Relaxed structures from a DFT study of these cases:
- bulk wurtzite AlN; stress-free
- bulk bcc W; stress-free
- a shorted capacitor of wurtzite AlN (0001) between W(110) electrodes; 8 cation planes thick, bcc W strained to fit the film, abrupt single-domain model

They can include metastable forms, forms that only their symmetry keeps from distorting, and reference structures, such as a clean host or a free molecule. Many lattices were held, and may come from another functional. Learned potentials proposed many of the starting structures, and made any amorphous part.

A periodic stack of film and electrode (40 Al, 40 N and 30 W atoms), relaxed in r2SCAN+rVV10 with its third lattice vector free:
110
Lattice="0 5.3705 0 -7.7517 2.6853 0 4.2302 -0.7898 31.5854" pbc="T T T"
Al -4.595 2.626 0.003
Al -3.051 5.361 0.001
N -1.495 2.705 1.85
N -6.169 5.342 1.849
N -4.602 2.686 1.874
N -3.046 5.352 1.898
N 0.061 5.362 1.859
Al -1.499 0.9 2.446
Al -6.153 3.57 2.477
Al -3.045 3.576 2.478
Al 0.051 3.574 2.464
Al -4.606 6.246 2.45
N -1.493 0.894 4.343
N -4.604 6.258 4.344
N -6.148 3.574 4.358
N -3.047 3.568 4.362
N 0.055 3.576 4.351
Al -3.046 5.366 4.941
Al -4.598 2.675 4.954
Al -1.494 2.679 4.954
Al -6.148 5.366 4.955
Al 0.051 5.366 4.952
N -4.598 2.679 6.842
N -1.494 2.68 6.842
N -6.147 5.366 6.843
N -3.046 5.366 6.835
N 0.053 5.365 6.841
Al -1.497 0.889 7.441
Al -6.148 3.575 7.442
Al -3.046 3.576 7.439
Al 0.055 3.576 7.443
Al -4.596 6.26 7.442
N -1.495 0.89 9.329
N -6.146 3.576 9.33
N -3.045 3.575 9.328
N 0.056 3.576 9.33
N -4.596 6.261 9.33
Al -4.596 2.681 9.929
Al -1.494 2.68 9.929
Al -6.146 5.366 9.929
Al -3.045 5.366 9.927
Al 0.056 5.365 9.929
N -4.598 2.682 11.82
N -1.492 2.68 11.818
N -6.146 5.366 11.819
N -3.044 5.365 11.814
N 0.057 5.364 11.815
Al -1.493 0.887 12.414
Al 1.601 0.892 12.42
Al -3.043 3.575 12.414
Al 0.057 3.577 12.422
Al -4.594 6.26 12.416
N -1.492 0.884 14.299
N 1.593 0.898 14.312
N -3.042 3.572 14.301
N 0.059 3.58 14.313
N -4.589 6.261 14.304
Al -4.603 2.687 14.893
Al -1.491 2.67 14.901
Al 1.613 2.691 14.913
Al -3.038 5.361 14.905
Al 0.047 5.367 14.922
N -4.622 2.696 16.769
N -1.491 2.658 16.783
N 1.617 2.708 16.81
N -3.036 5.35 16.796
N 0.039 5.37 16.836
Al 1.58 0.924 17.437
Al -3.063 3.532 17.409
Al 0.051 3.573 17.437
Al -4.556 6.293 17.423
Al -1.515 6.255 17.479
W 2.392 0.571 20.047
W -2.901 1.559 20.021
W -0.296 2.431 20.033
W 2.313 3.265 20.022
W -0.234 5.104 19.958
W -2.832 4.242 20.058
W 1.036 1.509 22.234
W -1.542 3.313 22.228
W 1.03 4.202 22.243
W -1.535 5.997 22.245
W -4.125 2.409 22.263
W -4.132 5.104 22.251
W 2.322 0.624 24.488
W -2.838 1.519 24.493
W -0.25 2.414 24.493
W 2.323 3.309 24.488
W -2.84 4.203 24.498
W -0.255 5.099 24.471
W 1.033 1.511 26.711
W -4.124 2.39 26.741
W -1.542 3.331 26.719
W 1.046 4.2 26.728
W -4.137 5.082 26.733
W -1.553 6.018 26.734
W 2.363 0.498 28.943
W -0.278 2.527 28.944
W 2.259 3.222 28.947
W -2.86 4.243 28.913
W -2.817 6.873 28.916
W -0.266 5.214 28.965
N -1.929 2.726 30.828
N 1.155 2.797 30.923
N -3.435 5.497 30.874
N 2.697 0.131 31.083
N -0.359 5.427 31.098
Al 2.726 1.912 31.532
Al -1.904 4.554 31.539
Al -3.498 1.907 31.564

A periodic stack of film and electrode (40 Al, 40 N and 30 W atoms), relaxed in r2SCAN+rVV10 with its third lattice vector free:
110
Lattice="0 5.3705 0 -7.7517 2.6853 0 4.1125 -0.9597 31.7076" pbc="T T T"
Al -4.612 2.606 0.02
Al -3.064 5.341 0.013
N -4.621 2.667 1.899
N -1.515 2.688 1.875
N -6.19 5.323 1.877
N -3.065 5.332 1.922
N 0.042 5.342 1.884
Al -1.518 0.881 2.452
Al -6.172 3.55 2.488
Al -3.064 3.556 2.49
Al 0.031 3.556 2.477
Al -4.625 6.226 2.457
N -1.516 0.874 4.359
N -3.07 3.548 4.382
N -6.173 3.554 4.377
N 0.031 3.556 4.372
N -4.628 6.237 4.362
Al -3.07 5.347 4.942
Al -4.623 2.655 4.956
Al -1.518 2.657 4.96
Al -6.172 5.345 4.959
Al 0.026 5.346 4.956
N -3.07 5.346 6.844
N -4.625 2.657 6.851
N -1.519 2.657 6.857
N -6.173 5.342 6.855
N 0.027 5.343 6.852
Al -1.521 0.866 7.44
Al -6.174 3.551 7.44
Al -3.073 3.554 7.43
Al 0.03 3.555 7.441
Al -4.62 6.238 7.432
N -1.519 0.863 9.341
N -6.175 3.549 9.34
N -3.074 3.551 9.326
N 0.03 3.555 9.341
N -4.622 6.236 9.327
Al -4.62 2.653 9.919
Al -1.525 2.659 9.914
Al -6.168 5.342 9.916
Al -3.077 5.339 9.917
Al 0.03 5.342 9.936
N -4.615 2.653 11.812
N -1.522 2.657 11.808
N -6.165 5.341 11.81
N -3.079 5.338 11.808
N 0.033 5.338 11.856
Al -1.547 0.873 12.386
Al 1.607 0.876 12.398
Al 0.034 3.522 12.398
Al -3.07 3.552 12.418
Al -4.62 6.238 12.425
N -1.53 0.864 14.287
N 1.588 0.877 14.31
N -3.067 3.546 14.294
N 0.038 3.532 14.312
N -4.621 6.235 14.305
Al 0.028 5.339 14.617
Al -1.533 2.647 14.934
Al -4.608 2.651 14.937
Al -3.076 5.329 14.936
Al 1.603 2.663 14.966
N -1.522 2.62 16.773
N -4.628 2.672 16.79
N 1.599 2.656 16.833
N -3.067 5.326 16.785
Al -3.056 3.537 17.508
Al -4.561 6.284 17.53
Al 1.718 0.939 17.637
Al 0.014 3.329 17.617
Al -1.73 0.95 17.711
W -0.087 5.234 19.536
W -2.991 1.464 20.103
W 2.338 3.169 20.139
W 2.306 0.504 20.188
W -0.31 2.335 20.156
W -2.867 4.124 20.192
N -0.903 4.199 21.027
W 0.96 1.379 22.349
W 0.907 4.064 22.345
W -4.235 2.229 22.414
W -4.23 4.94 22.401
W -1.618 5.797 22.363
W -1.704 3.025 22.491
W 2.21 0.439 24.628
W -0.36 2.214 24.644
W 2.205 3.13 24.62
W -0.365 4.91 24.604
W -2.959 4.016 24.66
W -2.956 6.685 24.652
W 0.915 1.32 26.853
W -4.243 2.195 26.887
W -1.662 3.147 26.866
W 0.932 4.01 26.874
W -4.257 4.888 26.886
W -1.665 5.832 26.884
W 2.241 0.3 29.088
W -0.385 2.335 29.092
W 2.14 3.033 29.089
W -2.981 4.056 29.061
W -0.389 5.03 29.112
W -2.935 6.686 29.059
N -2.059 2.539 30.988
N -3.568 5.308 31.025
N 1.022 2.607 31.07
N 2.568 -0.056 31.243
N -0.493 5.235 31.259
Al 2.593 1.724 31.671
Al -2.038 4.364 31.683
Al -3.629 7.089 31.702
